Relaxed structures: MgS/MgS0.75Te0.25 on GaAs(001)

Each layer is strained to the substrate's lattice, and an alloy is one quasirandom cell.

A superlattice of the two layers (Mg48S42Te6), relaxed in r2SCAN:
96
Lattice="7.9917 0 0 0 7.9917 0 0 0 35.1455" pbc="T T T"
Mg 0.029 0.005 0.635
Mg 7.989 3.986 0.58
Mg 3.973 0.156 0.802
Mg 3.998 3.832 0.752
S 1.955 0.029 2.15
S 6.04 0.028 2.101
S 1.952 3.964 2.088
S 6.039 3.963 2.086
Mg 6.032 2 3.542
Mg 1.991 5.977 3.495
Mg 6.002 5.989 3.481
Mg 1.962 2.012 3.558
S 4.001 2.001 4.916
S 4.001 5.989 4.896
S 7.988 5.989 4.918
S 7.988 2.001 4.986
Mg 3.998 4.001 6.327
Mg 3.997 7.986 6.323
Mg -0.001 4.013 6.357
Mg 0.001 7.974 6.352
S 2.006 4.001 7.75
S 5.987 4.001 7.748
S 2.006 7.988 7.751
S 5.987 7.988 7.75
Mg 2 2 9.161
Mg 5.993 2.002 9.155
Mg 2.001 5.993 9.167
Mg 5.992 5.991 9.161
S 4 2.008 10.572
S 7.988 2.008 10.571
S 4 5.987 10.571
S 7.989 5.987 10.571
Mg 7.976 0 11.969
Mg 3.999 4 11.995
Mg 7.99 3.998 12
Mg 4.011 7.99 11.964
S 2.002 7.986 13.339
S 2.003 4.006 13.413
S 5.99 4.006 13.42
S 5.99 7.987 13.396
Mg 2.015 1.962 14.765
Mg 5.978 1.992 14.811
Mg 2.002 6.036 14.794
Mg 5.99 6.005 14.839
S 0.022 1.957 16.16
S 3.975 1.95 16.223
S 0.021 6.046 16.227
S 3.975 6.044 16.242
Mg 0.134 3.971 17.512
Mg 3.853 3.992 17.561
Mg 4.012 0.008 17.747
Mg 7.981 0.045 17.687
S 1.972 0.04 19.116
S 1.97 3.95 19.096
S 6.026 0.053 19.185
Te 6.013 3.945 19.183
Mg 1.847 5.985 20.444
Mg 1.994 1.998 20.614
Mg 6.172 6.161 20.702
Mg 5.995 1.835 20.891
S 0.094 1.972 22.185
S 3.903 1.981 22.183
S 0.102 6.011 22.166
Te 3.921 6.007 22.177
Mg 0.166 3.997 23.601
Mg 0.197 7.981 23.628
Mg 3.827 0.167 23.796
Mg 3.836 3.827 23.78
S 1.962 0.018 25.31
Te 6.046 0.01 25.321
S 1.955 3.974 25.31
Te 6.04 3.993 25.328
Mg 1.996 6.011 26.736
Mg 1.968 1.978 26.76
Mg 5.99 2 27.149
Mg 5.99 5.999 27.145
S 0.106 1.964 28.345
S 3.87 1.956 28.352
S 0.117 6.038 28.36
S 3.875 6.035 28.359
Mg 0.194 3.983 29.676
Mg 3.779 3.994 29.701
Mg 0.047 0.03 29.83
Mg 3.943 0.003 29.869
S 6.014 0.048 31.238
Te 5.998 3.954 31.243
S 1.97 0.036 31.33
S 1.97 3.951 31.322
Mg 1.834 5.988 32.66
Mg 1.991 1.991 32.833
Mg 6.173 6.168 32.77
Mg 5.982 1.832 32.944
S 0.017 1.967 34.314
S 3.964 1.97 34.331
S 0.035 6.02 34.319
Te 3.974 6.014 34.31
